Relaxed structures: I41/a BaMoO4(101) on P42/mnm SnO2(101)

2 cells of BaMoO4(101) on 3 of SnO2(101), with [010] along [10-1]; the film is strained by +3.2% and +2.6% in the plane and −2.5% along its normal. The learned potential PET-MAD placed the film on the substrate, for up to three pairs of terminations. DFT then relaxed up to 6 Å on each side of the interface, with the rest of the substrate held and the rest of the film rigid, and the same atoms of each slab alone.

The interface (16 Ba, 16 Mo, 148 O and 42 Sn atoms), relaxed in r2SCAN+rVV10:
222
Lattice="0 5.7317 0 -14.2559 0 0 0 0 51.2" pbc="T T F"
O -13.379 0.989 6.738
O -8.627 0.989 6.738
O -3.876 0.989 6.738
O -12.761 3.851 6.737
O -8.009 3.851 6.737
O -3.257 3.851 6.737
Sn -12.061 2.227 7.61
Sn -7.309 2.227 7.61
Sn -2.557 2.227 7.61
Sn -14.074 5.092 7.611
Sn -9.322 5.092 7.611
Sn -4.57 5.092 7.611
O -10.97 0.513 8.309
O -6.218 0.513 8.309
O -1.466 0.513 8.309
O -10.415 3.379 8.311
O -5.663 3.379 8.311
O -0.911 3.379 8.311
O -12.801 2.027 9.492
O -8.049 2.027 9.492
O -3.297 2.027 9.492
O -13.335 4.892 9.493
O -8.584 4.892 9.493
O -3.832 4.892 9.493
Sn -11.848 0.357 10.217
Sn -7.097 0.357 10.217
Sn -2.345 0.357 10.217
Sn -9.536 3.222 10.218
Sn -4.784 3.222 10.218
Sn -0.032 3.222 10.218
O -10.431 1.568 11.038
O -5.679 1.568 11.038
O -0.927 1.568 11.038
O -10.956 4.433 11.037
O -6.204 4.433 11.037
O -1.452 4.433 11.037
O -12.803 0.232 12.066
O -8.052 0.232 12.066
O -3.299 0.232 12.066
O -13.332 3.098 12.066
O -8.58 3.098 12.066
O -3.828 3.098 12.066
Sn -9.504 1.436 12.878
Sn -4.752 1.436 12.878
Sn 0 1.436 12.878
Sn -11.88 4.302 12.878
Sn -7.128 4.302 12.878
Sn -2.376 4.302 12.878
O -10.956 2.64 13.69
O -6.204 2.64 13.69
O -1.452 2.64 13.69
O -10.427 5.506 13.69
O -5.676 5.506 13.69
O -0.923 5.506 13.69
O -13.332 1.306 14.723
O -8.58 1.306 14.723
O -3.828 1.306 14.723
O -12.803 4.172 14.723
O -8.052 4.172 14.723
O -3.299 4.172 14.723
Sn -11.88 2.51 15.535
Sn -7.128 2.51 15.535
Sn -2.376 2.51 15.535
Sn -9.504 5.376 15.535
Sn -4.752 5.376 15.535
Sn 0 5.376 15.535
O -10.956 0.848 16.347
O -6.204 0.848 16.347
O -1.452 0.848 16.347
O -10.427 3.714 16.347
O -5.676 3.714 16.347
O -0.923 3.714 16.347
O -12.803 2.38 17.38
O -8.052 2.38 17.38
O -3.299 2.38 17.38
O -13.332 5.246 17.38
O -8.58 5.246 17.38
O -3.828 5.246 17.38
Sn -11.88 0.718 18.192
Sn -7.128 0.718 18.192
Sn -2.376 0.718 18.192
Sn -9.504 3.584 18.192
Sn -4.752 3.584 18.192
Sn 0 3.584 18.192
O -10.427 1.922 19.004
O -5.676 1.922 19.004
O -0.923 1.922 19.004
O -10.956 4.788 19.004
O -6.204 4.788 19.004
O -1.452 4.788 19.004
O -12.805 0.612 20.027
O -8.06 0.585 20.035
O -3.297 0.577 20.042
O -13.338 3.439 20.026
O -8.568 3.434 20.036
O -3.829 3.475 20.037
Sn -4.703 1.804 20.83
Sn -11.91 4.686 20.813
Sn -7.176 4.659 20.844
Sn -9.489 1.779 20.855
Sn -0.022 1.782 20.867
Sn -2.36 4.659 20.872
O -10.399 0.121 21.63
O -5.733 0.161 21.591
O -1.532 2.947 21.608
O -10.904 3.039 21.58
O -6.17 3.027 21.613
O -0.917 0.11 21.662
O -12.863 4.503 22.593
O -3.864 1.619 22.736
O -13.365 1.671 22.716
O -8.562 1.649 22.771
O -8.078 4.478 22.789
O -3.325 4.491 22.754
Sn -11.836 2.867 23.345
Sn -6.969 2.777 23.439
Sn -4.874 5.645 23.391
Sn -2.285 2.773 23.527
Sn -9.619 5.69 23.54
Sn -0.034 5.639 23.581
O -11.086 1.262 24.175
O -6.166 1.192 24.342
O -1.386 1.179 24.327
O -0.806 3.935 24.259
O -5.78 4.135 24.366
O -10.794 4.22 24.37
O -13.072 5.645 25.326
O -3.186 2.98 25.406
O -9.431 0.151 25.608
Mo -11.352 0.119 26.04
Ba -0.118 2.453 26.31
Ba -6.982 5.444 26.371
O -8.038 2.936 26.688
O -11.687 1.601 26.92
O -1.334 0.145 27.011
O -4.521 0.901 27.01
Mo -3.864 2.527 27.001
O -11.285 4.671 27.32
O -5.105 3.662 27.538
O -2.588 2.567 28.219
Mo -7.849 2.634 28.399
O -14.059 3.99 28.423
O -6.818 1.212 28.537
Mo -0.722 5.5 28.582
O -14.031 1.182 29.133
O -9.367 2.117 29.167
O -7.32 4.152 29.195
Ba -11.895 2.823 29.428
Ba -4.747 5.566 29.594
O -2.107 5.218 29.658
Ba -1.699 2.832 30.843
Ba -8.827 5.698 30.843
O -6.49 1.545 31.067
O -13.618 4.411 31.067
O -11.541 0.619 31.296
O -4.413 3.485 31.296
O -3.226 0.664 31.771
O -10.354 3.53 31.771
Mo -5.868 2.856 32.083
Mo -12.995 5.722 32.083
O -14.16 1.32 32.321
O -7.032 4.186 32.321
O -8.811 1.494 33.118
O -1.683 4.359 33.118
Mo -9.973 2.826 33.356
Mo -2.845 5.692 33.356
O -5.488 2.153 33.669
O -12.616 5.019 33.669
O -11.427 2.197 34.145
O -4.299 5.063 34.145
O -2.219 1.269 34.373
O -9.347 4.134 34.373
Ba -14.143 2.846 34.595
Ba -7.015 5.712 34.595
Ba -4.034 2.832 35.827
Ba -11.162 5.698 35.827
O -8.826 1.545 36.052
O -1.698 4.411 36.052
O -13.876 0.619 36.28
O -6.748 3.485 36.28
O -5.562 0.664 36.755
O -12.69 3.53 36.755
Mo -8.203 2.856 37.067
Mo -1.075 5.722 37.067
O -2.239 1.32 37.305
O -9.367 4.186 37.305
O -11.146 1.494 38.103
O -4.018 4.359 38.103
Mo -12.308 2.826 38.341
Mo -5.18 5.692 38.341
O -7.823 2.153 38.654
O -0.695 5.019 38.654
O -13.763 2.197 39.13
O -6.635 5.063 39.13
O -4.554 1.269 39.357
O -11.682 4.134 39.357
Ba -2.223 2.846 39.58
Ba -9.351 5.712 39.58
Ba -13.532 0.005 40.818
Ba -6.404 2.871 40.818
O -11.151 1.502 41.139
O -4.023 4.367 41.139
O -1.91 0.631 41.255
O -9.038 3.496 41.255
O -7.755 0.696 41.812
O -0.627 3.562 41.812
Mo -3.396 0.045 42.029
Mo -10.524 2.911 42.029
O -4.513 1.432 42.137
O -11.641 4.298 42.137
O -13.506 1.413 43.218
O -6.378 4.278 43.218
Mo -7.396 0.013 43.421
Mo -0.269 2.879 43.421
O -10.295 2.381 43.681
O -3.167 5.247 43.681
O -1.784 2.462 44.211
O -8.912 5.328 44.211
Ba -11.506 0.017 44.252
Ba -4.378 2.883 44.252
O -6.486 1.161 44.389
O -13.614 4.027 44.389

The strained slab of I41/a BaMoO4(101) alone (16 Ba, 16 Mo and 64 O atoms), relaxed in r2SCAN+rVV10:
96
Lattice="0 5.7317 0 -14.2559 0 0 0 0 32" pbc="T T F"
O -4.557 1.628 6.83
O -11.685 4.494 6.83
O -9.27 0.338 6.999
Ba -13.803 2.783 6.971
O -2.142 3.203 6.999
Ba -6.675 5.649 6.971
O -0.766 0.424 7.539
O -7.894 3.29 7.539
Mo -3.652 2.783 7.799
Mo -10.78 5.649 7.799
O -11.802 1.378 8.01
O -4.675 4.243 8.011
O -6.527 1.379 9.074
O -13.654 4.244 9.074
Mo -7.646 2.761 9.189
Mo -0.519 5.627 9.189
O -3.283 2.102 9.405
O -10.411 4.968 9.405
O -9.132 2.169 9.957
O -2.005 5.035 9.957
O -14.143 1.305 10.075
O -7.015 4.171 10.075
Ba -11.768 2.796 10.396
Ba -4.641 5.662 10.397
Ba -1.695 2.819 11.63
Ba -8.823 5.684 11.63
O -6.487 1.532 11.854
O -13.615 4.397 11.854
O -11.537 0.606 12.083
O -4.409 3.472 12.083
O -3.223 0.651 12.558
O -10.351 3.516 12.558
Mo -5.864 2.842 12.87
Mo -12.992 5.708 12.87
O -14.156 1.307 13.108
O -7.028 4.173 13.108
O -8.807 1.48 13.906
O -1.679 4.346 13.906
Mo -9.969 2.812 14.143
Mo -2.841 5.678 14.143
O -5.484 2.139 14.456
O -12.612 5.005 14.456
O -11.424 2.183 14.932
O -4.296 5.049 14.932
O -2.215 1.255 15.16
O -9.343 4.121 15.16
Ba -14.139 2.832 15.383
Ba -7.012 5.698 15.383
Ba -4.03 2.819 16.614
Ba -11.158 5.684 16.614
O -8.822 1.532 16.839
O -1.694 4.397 16.839
O -13.873 0.606 17.067
O -6.745 3.472 17.067
O -5.558 0.651 17.543
O -12.686 3.516 17.543
Mo -8.199 2.842 17.855
Mo -1.071 5.708 17.855
O -2.235 1.307 18.093
O -9.363 4.173 18.093
O -11.142 1.48 18.89
O -4.014 4.346 18.89
Mo -12.304 2.812 19.128
Mo -5.176 5.678 19.128
O -7.819 2.139 19.441
O -0.692 5.005 19.441
O -13.759 2.183 19.917
O -6.631 5.049 19.917
O -4.55 1.255 20.145
O -11.678 4.121 20.145
Ba -2.219 2.832 20.367
Ba -9.347 5.698 20.367
Ba -6.4 2.858 21.605
Ba -13.528 5.723 21.605
O -11.147 1.488 21.927
O -4.019 4.354 21.927
O -1.907 0.617 22.043
O -9.034 3.483 22.043
O -7.752 0.683 22.599
O -0.624 3.548 22.599
Mo -3.392 0.032 22.816
Mo -10.52 2.898 22.816
O -4.509 1.418 22.925
O -11.637 4.284 22.925
O -13.503 1.399 24.005
O -6.375 4.265 24.005
Mo -0.265 2.865 24.209
Mo -7.393 5.731 24.209
O -10.291 2.368 24.468
O -3.163 5.234 24.468
Ba -11.502 0.004 25.039
O -1.78 2.449 24.998
Ba -4.375 2.87 25.039
O -8.908 5.314 24.998
O -6.482 1.148 25.177
O -13.61 4.014 25.177
